Relaxed structures: Fm-3m Ag(110) on P21/c Ca3WO6(010)

4 cells of Ag(110) on 1 of Ca3WO6(010), with [1-10] along [100]; the film is strained by −2.4% and −4.5% in the plane and +3.9% along its normal. The learned potential PET-MAD placed the film on the substrate, for up to three pairs of terminations. DFT then relaxed up to 6 Å on each side of the interface, with the rest of the substrate held and the rest of the film rigid, and the same atoms of each slab alone.

The interface (Ag32Ca21O42W7), relaxed in r2SCAN+rVV10:
102
Lattice="5.5181 0 0 -0.049 7.967 0 0 0 44.8" pbc="T T F"
O 0.606 3.938 6.574
O 1.23 0.203 6.661
O 3.312 1.771 7.11
Ca 2.671 3.963 7.25
Ca 0.148 5.954 7.297
Ca -0.004 2.08 7.562
O 2.414 6.21 7.739
W 2.682 0.155 7.76
O 4.418 7.691 8.286
O 4.513 4.571 8.85
O 1.937 0.573 9.341
O 1.608 3.686 9.367
O 4.903 2.21 9.991
Ca 2.814 5.79 10.086
W -0.005 3.988 10.338
Ca 5.451 0.039 10.381
O 0.58 5.817 10.655
Ca 2.705 2.197 10.806
O 3.951 4.345 11.446
O 3.631 7.401 11.685
O 0.896 3.417 11.987
O 1.186 0.404 12.273
Ca 5.389 6.024 12.941
O 3.387 1.795 12.978
W 2.759 0 13.289
Ca 2.735 3.983 13.289
Ca 0.08 1.944 13.636
O 2.082 6.172 13.6
O 4.283 7.563 14.305
O 4.573 4.55 14.591
O 1.838 0.566 14.893
O 1.548 3.579 15.179
Ca 2.815 5.927 15.847
O 4.866 2.189 15.883
Ca 0 0 16.194
W -0.025 3.983 16.194
Ca 2.654 2.04 16.542
O 0.604 5.778 16.506
O 3.921 4.388 17.21
O 3.631 7.401 17.496
O 0.896 3.417 17.798
O 1.186 0.404 18.084
O 3.387 1.795 18.789
Ca 5.389 6.024 18.752
W 2.759 0 19.1
Ca 2.735 3.983 19.1
Ca 0.08 1.944 19.448
O 2.082 6.172 19.411
O 4.283 7.563 20.116
O 4.573 4.55 20.402
O 1.824 0.606 20.688
O 1.541 3.645 20.98
Ca 2.765 5.776 21.585
O 4.889 2.169 21.701
Ca 0.007 7.948 22.002
W 5.481 3.973 22.055
Ca 2.675 2.152 22.294
O 0.556 5.77 22.395
O 3.864 4.312 23.025
O 3.469 7.48 22.981
O 0.917 3.383 23.581
O 1.039 0.332 24.087
O 3.164 1.75 24.599
W 2.756 7.828 24.595
Ca 5.468 5.878 24.766
Ca 2.756 3.951 25.048
O 2.166 6.145 25.096
Ca 5.361 1.931 25.331
O 4.264 7.672 25.654
O 4.847 4.066 25.91
Ag 0.939 4.097 27.792
Ag 1.005 0.085 27.864
Ag 3.738 0.066 27.892
Ag 3.712 4.12 27.917
Ag 2.334 2.105 29.219
Ag 5.105 2.071 29.267
Ag 2.303 6.053 29.316
Ag 5.084 6.085 29.359
Ag 0.973 0.111 30.832
Ag 3.716 0.114 30.803
Ag 0.937 4.055 30.792
Ag 3.698 4.057 30.813
Ag 2.328 2.088 32.294
Ag 5.09 2.089 32.303
Ag 2.304 6.066 32.301
Ag 5.064 6.065 32.301
Ag 0.961 0.095 33.806
Ag 3.72 0.095 33.806
Ag 0.936 4.079 33.806
Ag 3.695 4.079 33.806
Ag 2.334 2.087 35.294
Ag 5.093 2.087 35.294
Ag 2.31 6.071 35.294
Ag 5.069 6.071 35.294
Ag 0.964 0.097 36.827
Ag 3.723 0.097 36.827
Ag 0.94 4.08 36.827
Ag 3.699 4.08 36.827
Ag 2.33 2.088 38.245
Ag 5.089 2.088 38.245
Ag 2.305 6.072 38.245
Ag 5.064 6.072 38.245

The strained slab of Fm-3m Ag(110) alone (Ag32), relaxed in r2SCAN+rVV10:
32
Lattice="5.5181 0 0 -0.049 7.967 0 0 0 24" pbc="T T F"
Ag 0.941 0.091 6.808
Ag 3.7 0.091 6.807
Ag 0.917 4.061 6.808
Ag 3.676 4.061 6.807
Ag 2.309 2.075 8.236
Ag 5.068 2.077 8.234
Ag 2.285 6.058 8.22
Ag 5.044 6.059 8.219
Ag 0.94 0.078 9.764
Ag 3.699 0.078 9.763
Ag 0.916 4.07 9.766
Ag 3.676 4.07 9.763
Ag 2.307 2.073 11.25
Ag 5.065 2.073 11.251
Ag 2.283 6.057 11.253
Ag 5.041 6.056 11.253
Ag 0.937 0.08 12.754
Ag 3.696 0.08 12.754
Ag 0.913 4.064 12.754
Ag 3.672 4.064 12.754
Ag 2.311 2.072 14.242
Ag 5.07 2.072 14.242
Ag 2.286 6.055 14.242
Ag 5.045 6.055 14.242
Ag 0.941 0.081 15.775
Ag 3.7 0.081 15.775
Ag 0.916 4.065 15.775
Ag 3.675 4.065 15.775
Ag 2.306 2.073 17.193
Ag 5.065 2.073 17.193
Ag 2.282 6.056 17.193
Ag 5.041 6.056 17.193

The interface (Ag32Ca21O42W7), relaxed in r2SCAN+rVV10:
102
Lattice="5.5181 0 0 -0.049 7.967 0 0 0 46.08" pbc="T T F"
O 3.749 7.2 6.891
O 1.146 0.306 7.41
O 3.401 1.782 8.034
W 2.743 7.961 8.149
Ca -0.034 6.349 8.173
Ca 2.848 3.916 8.479
O 2.144 6.034 8.584
Ca 0.05 1.694 8.87
O 4.71 4.478 9.496
O 4.231 7.63 9.467
O 1.778 0.382 9.98
O 1.512 3.42 10.16
Ca 2.775 6.134 10.804
O 4.821 2.172 11
W 5.488 3.963 11.234
Ca 5.458 7.935 11.3
Ca 2.615 1.905 11.537
O 0.619 5.74 11.517
O 3.917 4.434 12.168
O 3.631 7.401 12.533
O 0.896 3.417 12.835
O 1.186 0.404 13.121
O 3.387 1.795 13.826
Ca 5.389 6.024 13.789
W 2.759 0 14.137
Ca 2.735 3.983 14.137
O 2.082 6.172 14.448
Ca 0.08 1.944 14.485
O 4.283 7.563 15.153
O 4.573 4.55 15.439
O 1.838 0.566 15.741
O 1.548 3.579 16.027
O 4.866 2.189 16.732
Ca 2.815 5.927 16.695
Ca 0 0 17.043
W -0.025 3.983 17.043
Ca 2.654 2.04 17.39
O 0.604 5.778 17.354
O 3.921 4.388 18.058
O 3.631 7.401 18.345
O 0.896 3.417 18.646
O 1.186 0.404 18.933
O 3.387 1.795 19.637
Ca 5.389 6.024 19.601
W 2.759 0 19.948
Ca 2.735 3.983 19.948
Ca 0.08 1.944 20.296
O 2.082 6.172 20.26
O 4.283 7.563 20.964
O 4.573 4.55 21.25
O 1.835 0.6 21.519
O 1.576 3.59 21.892
O 4.873 2.225 22.548
Ca 2.845 5.947 22.526
Ca 0.018 0.022 22.776
W -0.011 3.997 22.863
O 0.625 5.802 23.104
Ca 2.667 1.98 23.213
O 3.984 4.469 23.962
O 3.689 7.481 24.062
O 0.882 3.459 24.525
O 1.241 0.388 24.597
Ca 5.459 6.167 25.262
O 3.395 1.854 25.389
W 2.731 7.957 25.733
Ca 2.688 3.987 25.777
O 2.136 6.182 25.944
Ca 0.04 1.696 26.026
O 4.388 7.665 26.625
O 1.802 0.684 27.143
Ag 1.456 3.496 28.716
Ag 4.235 3.51 28.678
Ag 1.455 7.359 28.902
Ag 4.227 7.377 28.85
Ag 0.095 1.514 30.206
Ag 2.868 1.523 30.203
Ag 0.084 5.393 30.266
Ag 2.842 5.38 30.251
Ag 1.441 7.449 31.725
Ag 4.198 7.447 31.69
Ag 1.467 3.43 31.786
Ag 4.227 3.44 31.79
Ag 0.094 1.438 33.244
Ag 2.858 1.439 33.241
Ag 0.071 5.459 33.233
Ag 2.833 5.459 33.236
Ag 1.464 3.452 34.739
Ag 4.223 3.452 34.739
Ag 1.439 7.436 34.739
Ag 4.199 7.436 34.739
Ag 0.103 1.46 36.226
Ag 2.862 1.46 36.226
Ag 0.078 5.444 36.226
Ag 2.837 5.444 36.226
Ag 1.467 3.454 37.76
Ag 4.226 3.454 37.76
Ag 1.443 7.437 37.76
Ag 4.202 7.437 37.76
Ag 0.098 1.462 39.178
Ag 2.857 1.462 39.178
Ag 0.074 5.445 39.178
Ag 2.833 5.445 39.178
